Relaxed crystal structures

Mg2WSe4 (C2/m), relaxed in r2SCAN+rVV10:
{"group": "C2/m", "cell": {"a": 7.558, "b": 11.004, "c": 8.272, "beta": 116.69}, "sites": [["Mg", "4e", 0.25, 0.25, 0], ["Mg", "4h", 0, 0.2383, 0.5], ["W", "4i", 0.3755, 0, 0.7299], ["Se", "2c", 0, 0, 0.5], ["Se", "2d", 0, 0.5, 0.5], ["Se", "4i", 0.2735, 0, 0.9962], ["Se", "8j", 0.1261, 0.2624, 0.2521]]}

Mg2WSe4 (P3m1), relaxed in r2SCAN+rVV10:
{"group": "P3m1", "cell": {"a": 7.315, "c": 9.51}, "sites": [["W", "3d", 0.4697, 0.5303, 0], ["Se", "1b", "1/3", "2/3", 0.1881], ["Se", "3d", 0.8321, 0.1679, 0.1402], ["Mg", "3d", 0.1563, 0.8437, 0.3488], ["Se", "1a", 0, 0, 0.5209], ["Se", "3d", 0.4963, 0.5037, 0.4952], ["Mg", "3d", 0.8178, 0.1822, 0.6447], ["Se", "3d", 0.171, 0.829, 0.8362], ["Se", "1c", "2/3", "1/3", 0.8676]]}

Mg2WSe4 (Cm), relaxed in r2SCAN+rVV10:
{"group": "Cm", "cell": {"a": 5.569, "b": 16.431, "c": 33.168, "beta": 89.41}, "sites": [["W", "2a", 0, 0, 0], ["W", "4b", 0.0012, 0.1997, -0.0011], ["W", "4b", 0, 0.4002, -0.0006], ["Se", "2a", 0.661, 0, 0.0504], ["Se", "4b", 0.6634, 0.2003, 0.0497], ["Se", "4b", 0.6625, 0.3994, 0.0503], ["Se", "2a", 0.6698, 0, 0.9486], ["Se", "4b", 0.6687, 0.1993, 0.9481], ["Se", "4b", 0.6684, 0.4013, 0.949], ["W", "2a", 0.6567, 0, 0.1991], ["W", "4b", 0.6552, 0.2, 0.1989], ["W", "4b", 0.6563, 0.3999, 0.199], ["Se", "2a", -0.0056, 0, 0.1483], ["Se", "4b", -0.0066, 0.1999, 0.1482], ["Se", "4b", -0.006, 0.4001, 0.1482], ["Se", "2a", -0.0107, 0, 0.2498], ["Se", "4b", -0.0137, 0.2, 0.2497], ["Se", "4b", -0.0119, 0.4001, 0.2498], ["Mg", "2a", 0.2323, 0, 0.3607], ["Mg", "4b", 0.2343, 0.3333, 0.3608], ["Se", "2a", 0.7312, 0, 0.3544], ["Se", "4b", 0.7349, 0.3333, 0.3545], ["Mg", "2a", 0.7273, 0, 0.4363], ["Mg", "4b", 0.7292, 0.3334, 0.4367], ["Se", "2a", 0.2273, 0, 0.4393], ["Se", "4b", 0.2288, 0.3332, 0.4394], ["Mg", "2a", 0.223, 0, 0.5209], ["Mg", "4b", 0.2236, 0.3328, 0.5209], ["Se", "2a", 0.7231, 0, 0.5192], ["Se", "4b", 0.7236, 0.3336, 0.52], ["Mg", "2a", 0.7184, 0, 0.5999], ["Mg", "4b", 0.7185, 0.3333, 0.6024], ["Se", "2a", 0.2182, 0, 0.6021], ["Se", "4b", 0.2184, 0.3331, 0.602], ["Mg", "2a", 0.2133, 0, 0.6844], ["Mg", "4b", 0.2134, 0.3324, 0.6836], ["Se", "2a", 0.7135, 0, 0.6804], ["Se", "4b", 0.7133, 0.3315, 0.6849], ["Mg", "2a", 0.7089, 0, 0.758], ["Mg", "4b", 0.7082, 0.3401, 0.7689], ["Se", "2a", 0.2085, 0, 0.7636], ["Se", "4b", 0.2084, 0.3384, 0.767], ["Mg", "4b", 0.2013, 0.3133, 0.8446], ["Se", "4b", 0.7034, 0.3396, 0.8492]]}

Mg2WSe4 (P21/c), relaxed in r2SCAN+rVV10:
{"group": "P2_1/c", "cell": {"a": 34.691, "b": 6.623, "c": 5.562, "beta": 96.59}, "sites": [["W", "4e", 0.0963, 0.1244, 0.1526], ["W", "4e", 0.0957, 0.625, 0.153], ["Se", "4e", 0.0474, 0.126, 0.4527], ["Se", "4e", 0.047, 0.6245, 0.454], ["Se", "4e", 0.145, 0.1236, 0.5237], ["Se", "4e", 0.1444, 0.6272, 0.5227], ["Mg", "4e", 0.4632, 0.9257, 0.2236], ["Se", "4e", 0.4637, 0.966, 0.724], ["Mg", "4e", 0.391, 0.0756, 0.672], ["Se", "4e", 0.39, 0.0334, 0.1713], ["Mg", "4e", 0.3159, 0.9325, 0.1181], ["Se", "4e", 0.3183, 0.9613, 0.6197], ["Mg", "4e", 0.2484, 0.0875, 0.5709], ["Se", "4e", 0.242, 0.0285, 0.065]]}

Mg2WSe4 (P2), relaxed in r2SCAN+rVV10:
{"group": "P2", "cell": {"a": 36.804, "b": 6.446, "c": 5.745, "beta": 87.16}, "sites": [["W", "2e", 0.0898, 0.25, 0.3048], ["W", "2e", 0.09, 0.7453, 0.3061], ["W", "2e", 0.0898, -0.0019, 0.8009], ["W", "2e", 0.0899, 0.4977, 0.8046], ["Se", "2e", 0.0441, 0.2482, 0.6498], ["Se", "2e", 0.0441, 0.7475, 0.6504], ["Se", "2e", 0.0447, -0.0027, 0.1501], ["Se", "2e", 0.0441, 0.498, 0.1502], ["Se", "2e", 0.1355, 0.2489, 0.6199], ["Se", "2e", 0.1357, 0.7471, 0.6226], ["Se", "2e", 0.1349, -0.0028, 0.1213], ["Se", "2e", 0.1358, 0.4978, 0.1207], ["Mg", "1c", 0.5, -0.021, 0], ["Mg", "1d", 0.5, 0.479, 0.5], ["Se", "2e", 0.4611, 0.2291, 0.262], ["Se", "2e", 0.4611, 0.729, 0.7627], ["Mg", "2e", 0.4221, 0.479, 0.0247], ["Mg", "2e", 0.4223, -0.021, 0.5247], ["Se", "2e", 0.3833, 0.7283, 0.2889], ["Se", "2e", 0.3833, 0.2297, 0.7853], ["Mg", "2e", 0.3449, -0.0209, 0.0494], ["Mg", "2e", 0.3438, 0.4789, 0.5495], ["Se", "2e", 0.3055, 0.2287, 0.3067], ["Se", "2e", 0.3056, 0.7292, 0.8169], ["Mg", "2e", 0.2654, 0.4795, 0.0744], ["Mg", "2e", 0.2678, -0.0212, 0.5743], ["Se", "2e", 0.2272, 0.7121, 0.3648], ["Se", "2e", 0.2272, 0.2461, 0.8088], ["Mg", "2e", 0.2115, -0.0195, 0.0935]]}

Mg2WSe4 (P-4m2), relaxed in r2SCAN+rVV10:
{"group": "P-4m2", "cell": {"a": 7.574, "c": 10.999}, "sites": [["W", "4j", 0.2002, 0, 0.1051], ["Se", "4j", 0.2572, 0, 0.8813], ["Se", "4j", 0.244, 0, 0.3358], ["Se", "4k", 0.7895, 0.5, 0.8835], ["Se", "4k", 0.7332, 0.5, 0.3914], ["Mg", "4k", 0.7508, 0.5, 0.6361], ["Mg", "1b", 0.5, 0.5, 0], ["Mg", "1d", 0, 0, 0.5], ["Mg", "2g", 0, 0.5, 0.281]]}

Mg2WSe4 (Cm), relaxed in r2SCAN+rVV10:
{"group": "Cm", "cell": {"a": 5.571, "b": 16.353, "c": 33.651, "beta": 94.3}, "sites": [["W", "2a", 0, 0, 0], ["W", "4b", -0.0022, 0.2002, 0.0012], ["W", "4b", -0.0022, 0.3995, 0.0003], ["Se", "2a", 0.6873, 0, 0.0501], ["Se", "4b", 0.6854, 0.1995, 0.0512], ["Se", "4b", 0.6871, 0.4006, 0.0508], ["Se", "2a", 0.6416, 0, 0.9498], ["Se", "4b", 0.6418, 0.2009, 0.9506], ["Se", "4b", 0.6401, 0.3984, 0.9504], ["W", "2a", 0.7559, 0, 0.1983], ["W", "4b", 0.7543, 0.2, 0.1981], ["W", "4b", 0.7554, 0.3999, 0.1982], ["Se", "2a", 0.0672, 0, 0.148], ["Se", "4b", 0.0664, 0.1999, 0.1479], ["Se", "4b", 0.0669, 0.4002, 0.1479], ["Se", "2a", 0.1141, 0, 0.2485], ["Se", "4b", 0.1108, 0.2001, 0.2483], ["Se", "4b", 0.1128, 0.4, 0.2485], ["Mg", "2a", 0.4061, 0, 0.3575], ["Mg", "4b", 0.4084, 0.3334, 0.3583], ["Se", "2a", 0.9025, 0, 0.3519], ["Se", "4b", 0.9062, 0.3332, 0.352], ["Mg", "2a", 0.9404, 0, 0.4332], ["Mg", "4b", 0.9424, 0.3331, 0.4333], ["Se", "2a", 0.4416, 0, 0.4353], ["Se", "4b", 0.4435, 0.3335, 0.4362], ["Mg", "2a", 0.4782, 0, 0.5149], ["Mg", "4b", 0.4798, 0.3331, 0.5171], ["Se", "2a", 0.9786, 0, 0.5157], ["Se", "4b", 0.9791, 0.3332, 0.5156], ["Mg", "2a", 1.0156, 0, 0.5971], ["Mg", "4b", 1.0159, 0.3331, 0.5971], ["Se", "2a", 0.5143, 0, 0.5941], ["Se", "4b", 0.5162, 0.3312, 0.5979], ["Mg", "2a", 0.549, 0, 0.6709], ["Mg", "4b", 0.5529, 0.3383, 0.6791], ["Se", "2a", 1.0511, 0, 0.6754], ["Se", "4b", 1.0535, 0.3375, 0.6806], ["Mg", "4b", 1.0902, 0.3178, 0.7613], ["Se", "4b", 0.5888, 0.3403, 0.7582], ["Mg", "2a", 0.6315, 0, 0.8578], ["Se", "2a", 1.1326, 0, 0.8588], ["Mg", "4b", 0.6222, 0.3485, 0.8342], ["Se", "4b", 1.1252, 0.3405, 0.8397]]}

Mg2WSe4 (P21/m), relaxed in r2SCAN+rVV10:
{"group": "P2_1/m", "cell": {"a": 57.768, "b": 3.614, "c": 5.525, "beta": 91.7}, "sites": [["W", "2e", 0.056, 0.25, 0.1095], ["W", "2e", 0.056, 0.75, 0.6095], ["Se", "2e", 0.0279, 0.25, 0.4434], ["Se", "2e", 0.0279, 0.75, 0.9435], ["Se", "2e", 0.0842, 0.25, 0.4611], ["Se", "2e", 0.0842, 0.75, 0.9608], ["W", "2e", 0.1684, 0.25, 0.4563], ["W", "2e", 0.1678, 0.75, 0.963], ["Se", "2e", 0.1396, 0.25, 0.1096], ["Se", "2e", 0.1403, 0.75, 0.6064], ["Se", "2e", 0.1962, 0.25, 0.1226], ["Se", "2e", 0.1964, 0.75, 0.6291], ["Mg", "2e", 0.483, 0.25, 0.2448], ["Se", "2e", 0.4831, 0.25, 0.7448], ["Mg", "2e", 0.4492, 0.75, 0.7343], ["Se", "2e", 0.4491, 0.75, 0.2343], ["Mg", "2e", 0.4151, 0.25, 0.2238], ["Se", "2e", 0.4152, 0.25, 0.7238], ["Mg", "2e", 0.3815, 0.75, 0.7134], ["Se", "2e", 0.3812, 0.75, 0.2133], ["Mg", "2e", 0.347, 0.25, 0.2028], ["Se", "2e", 0.3474, 0.25, 0.7029], ["Mg", "2e", 0.3141, 0.75, 0.6926], ["Se", "2e", 0.3133, 0.75, 0.1924], ["Mg", "2e", 0.2779, 0.25, 0.1814], ["Se", "2e", 0.2795, 0.25, 0.6821], ["Mg", "2e", 0.2481, 0.75, 0.6712], ["Se", "2e", 0.2455, 0.75, 0.1713]]}

Mg2WSe4 (Pmc21), relaxed in r2SCAN+rVV10:
{"group": "Pmc2_1", "cell": {"a": 15.934, "b": 10.3, "c": 5.565}, "sites": [["Mg", "2a", 0, 0.125, 0.0047], ["Mg", "2a", 0, 0.375, 0.5], ["Mg", "4c", 0.1658, 0.125, 0.5041], ["Mg", "4c", 0.1659, 0.375, 0.9999], ["W", "2b", 0.5, 0.0835, 0.0914], ["W", "2b", 0.5, 0.2501, 0.5937], ["W", "2b", 0.5, 0.4166, 0.0962], ["Se", "2a", 0, 0.1251, 0.5042], ["Se", "2a", 0, 0.3751, 1.0005], ["Se", "4c", 0.1774, 0.125, 1.0049], ["Se", "4c", 0.1777, 0.375, 0.4996], ["Se", "4c", 0.396, 0.0831, 0.753], ["Se", "4c", 0.396, 0.2496, 0.2558], ["Se", "4c", 0.3961, 0.4165, 0.7586]]}
